Relaxed structures: Fm-3m NbN(100) on P63/mmc WS2(0001)

7 cells of NbN(100) on 8 of WS2(0001), with [011] along [11-20]; the film is strained by +1.7% and +0.7% in the plane and −0.1% along its normal. The learned potential PET-MAD placed the film on the substrate, for up to three pairs of terminations. DFT then relaxed up to 6 Å on each side of the interface, with the rest of the substrate held and the rest of the film rigid, and the same atoms of each slab alone.

The interface (42 N, 42 Nb, 64 S and 32 W atoms), relaxed in r2SCAN+rVV10:
180
Lattice="3.1674 0 0 0 21.9444 0 0 0 50.4" pbc="T T F"
S 1.585 0.913 7.362
S 0.001 3.656 7.362
S 1.585 6.399 7.362
S 0.001 9.143 7.362
S 1.585 11.886 7.362
S 0.001 14.629 7.362
S 1.585 17.372 7.362
S 0.001 20.115 7.362
W 3.167 1.827 8.924
W 1.583 4.57 8.924
W 3.167 7.314 8.924
W 1.583 10.056 8.924
W 3.167 12.8 8.924
W 1.583 15.543 8.924
W 3.167 18.286 8.924
W 1.583 21.029 8.924
S 1.584 0.914 10.486
S 0 3.657 10.486
S 1.584 6.4 10.486
S 0 9.143 10.486
S 1.584 11.886 10.486
S 0 14.63 10.486
S 1.584 17.373 10.486
S 0 20.116 10.486
S 0 1.829 13.539
S 1.584 4.572 13.539
S 0 7.315 13.539
S 1.584 10.058 13.539
S 0 12.801 13.539
S 1.584 15.544 13.539
S 0 18.287 13.539
S 1.584 21.03 13.539
W 1.584 0.914 15.101
W 0 3.657 15.101
W 1.584 6.4 15.101
W 0 9.143 15.101
W 1.584 11.887 15.101
W 0 14.63 15.101
W 1.584 17.373 15.101
W 0 20.116 15.101
S 0 1.829 16.663
S 1.584 4.572 16.663
S 0 7.315 16.663
S 1.584 10.058 16.663
S 0 12.801 16.663
S 1.584 15.544 16.663
S 0 18.287 16.663
S 1.584 21.03 16.663
S 1.584 0.914 19.749
S 0 3.657 19.749
S 1.584 6.4 19.749
S 0 9.143 19.749
S 1.584 11.887 19.749
S 0 14.63 19.749
S 1.584 17.373 19.749
S 0 20.116 19.749
W 0 1.829 21.311
W 1.584 4.572 21.311
W 0 7.315 21.311
W 1.584 10.058 21.311
W 0 12.801 21.311
W 1.584 15.544 21.311
W 0 18.287 21.311
W 1.584 21.03 21.311
S 1.584 0.914 22.872
S 0 3.657 22.872
S 1.584 6.4 22.872
S 0 9.143 22.872
S 1.584 11.887 22.872
S 0 14.63 22.872
S 1.584 17.373 22.872
S 0 20.116 22.872
S 1.598 4.586 25.848
S 0.017 1.799 25.853
S 0.013 7.348 25.954
S 1.599 20.971 25.979
S 1.591 10.067 26.072
S 3.167 12.814 26.148
S 0.008 18.255 26.102
S 1.591 15.531 26.162
W 1.601 0.922 27.444
W 0.014 3.646 27.396
W 1.598 6.361 27.473
W 0.01 9.106 27.611
W 0.015 20.15 27.598
W 1.582 11.841 27.682
W 0.007 14.648 27.739
W 1.591 17.38 27.692
S 0.019 1.865 28.988
S 1.597 4.492 28.989
S 0.016 7.206 29.08
S 1.602 21.147 29.124
S 1.592 9.95 29.23
S 3.16 12.768 29.24
S 0.005 18.379 29.228
S 1.594 15.585 29.323
N 3.118 4.846 31.769
N 0.027 11.139 31.838
N 0.026 20.382 31.814
N 0.048 14.146 31.864
N 3.048 1.628 32.124
Nb 1.545 3.361 32.121
Nb 1.535 6.33 32.143
N 3.086 7.939 32.112
Nb 1.566 9.652 32.122
Nb 1.688 12.648 32.109
Nb 1.597 15.637 32.126
N 3.139 17.291 32.125
Nb 1.604 21.852 32.109
Nb 1.637 18.909 32.156
Nb 2.991 4.698 34.046
Nb 3.038 10.96 34.062
Nb 3.012 14.238 34.086
Nb 2.945 20.456 34.065
N 1.353 0.073 34.211
Nb 2.915 1.615 34.246
N 1.378 3.159 34.243
N 1.419 6.268 34.195
N 1.454 12.604 34.187
N 1.359 18.896 34.234
Nb 3.024 7.823 34.277
N 1.45 9.397 34.268
N 1.403 15.787 34.272
Nb 2.934 17.333 34.28
N 3.122 4.845 36.293
N 3.149 11.156 36.291
N 0.038 14.22 36.309
N 3.153 20.489 36.311
Nb 1.577 0.1 36.421
N 3.141 1.7 36.429
Nb 1.523 6.408 36.395
N 3.095 8.016 36.447
N 0.042 17.334 36.437
Nb 1.626 18.924 36.446
Nb 1.578 3.316 36.481
Nb 1.546 9.652 36.496
Nb 1.627 12.696 36.478
Nb 1.671 15.754 36.468
Nb 2.894 1.518 38.561
N 1.311 3.086 38.561
Nb 2.894 4.653 38.561
N 1.311 6.221 38.561
Nb 2.894 7.788 38.561
N 1.311 9.356 38.561
Nb 2.894 10.923 38.561
N 1.311 12.491 38.561
Nb 2.894 14.058 38.561
N 1.311 15.625 38.561
Nb 2.894 17.193 38.561
N 1.311 18.76 38.561
Nb 2.894 20.328 38.561
N 1.311 21.895 38.561
N 2.899 1.524 40.719
N 2.899 4.659 40.719
N 2.899 7.794 40.719
N 2.899 10.928 40.719
N 2.899 14.063 40.719
N 2.899 17.198 40.719
N 2.899 20.333 40.719
Nb 1.314 3.089 40.89
Nb 1.314 6.224 40.89
Nb 1.314 9.359 40.89
Nb 1.314 12.494 40.89
Nb 1.314 15.629 40.89
Nb 1.314 18.764 40.89
Nb 1.314 21.899 40.89
Nb 2.899 1.521 42.811
Nb 2.899 4.656 42.811
Nb 2.899 7.791 42.811
Nb 2.899 10.926 42.811
Nb 2.899 14.061 42.811
Nb 2.899 17.196 42.811
Nb 2.899 20.331 42.811
N 1.318 3.091 43.081
N 1.318 6.225 43.081
N 1.318 9.36 43.081
N 1.318 12.495 43.081
N 1.318 15.63 43.081
N 1.318 18.765 43.081
N 1.318 21.9 43.081

The strained slab of Fm-3m NbN(100) alone (42 N and 42 Nb atoms), relaxed in r2SCAN+rVV10:
84
Lattice="3.1674 0 0 0 21.9444 0 0 0 25.6" pbc="T T F"
N 0.035 1.628 7.167
N 0.035 4.764 7.159
N 0.032 7.896 7.159
N 0.029 11.032 7.164
N 0.033 14.168 7.162
N 0.035 17.304 7.163
N 0.036 20.438 7.157
Nb 1.638 0.061 7.492
Nb 1.636 3.2 7.492
Nb 1.638 6.331 7.49
Nb 1.628 9.464 7.492
Nb 1.633 12.602 7.492
Nb 1.636 15.74 7.492
Nb 1.638 18.875 7.491
Nb 3.037 20.422 9.45
Nb 3.037 1.615 9.455
Nb 3.039 4.745 9.45
Nb 3.04 7.889 9.451
Nb 3.039 11.018 9.453
Nb 3.036 14.154 9.451
Nb 3.037 17.285 9.453
N 1.456 0.046 9.585
N 1.456 3.18 9.587
N 1.459 6.317 9.581
N 1.459 9.453 9.586
N 1.457 12.586 9.585
N 1.455 15.719 9.586
N 1.456 18.854 9.583
N 0.045 1.628 11.658
N 0.046 4.763 11.653
N 0.046 7.896 11.654
N 0.045 11.033 11.656
N 0.046 14.167 11.654
N 0.044 17.302 11.657
N 0.046 20.437 11.653
Nb 1.662 0.058 11.818
Nb 1.662 3.198 11.819
Nb 1.661 6.329 11.818
Nb 1.663 9.464 11.819
Nb 1.661 12.602 11.818
Nb 1.661 15.732 11.818
Nb 1.66 18.874 11.818
N 1.251 0.039 13.894
Nb 2.835 1.607 13.894
N 1.251 3.174 13.894
Nb 2.835 4.742 13.894
N 1.251 6.309 13.894
Nb 2.835 7.877 13.894
N 1.251 9.444 13.894
Nb 2.835 11.011 13.894
N 1.251 12.579 13.894
Nb 2.835 14.146 13.894
N 1.251 15.714 13.894
Nb 2.835 17.281 13.894
N 1.251 18.849 13.894
Nb 2.835 20.416 13.894
N 2.84 1.612 16.051
N 2.84 4.747 16.051
N 2.84 7.882 16.051
N 2.84 11.017 16.051
N 2.84 14.152 16.051
N 2.84 17.287 16.051
N 2.84 20.422 16.051
Nb 1.255 0.043 16.222
Nb 1.255 3.178 16.222
Nb 1.255 6.313 16.222
Nb 1.255 9.448 16.222
Nb 1.255 12.583 16.222
Nb 1.255 15.717 16.222
Nb 1.255 18.852 16.222
Nb 2.84 1.61 18.144
Nb 2.84 4.745 18.144
Nb 2.84 7.88 18.144
Nb 2.84 11.015 18.144
Nb 2.84 14.149 18.144
Nb 2.84 17.284 18.144
Nb 2.84 20.419 18.144
N 1.259 0.044 18.413
N 1.259 3.179 18.413
N 1.259 6.314 18.413
N 1.259 9.449 18.413
N 1.259 12.584 18.413
N 1.259 15.719 18.413
N 1.259 18.854 18.413
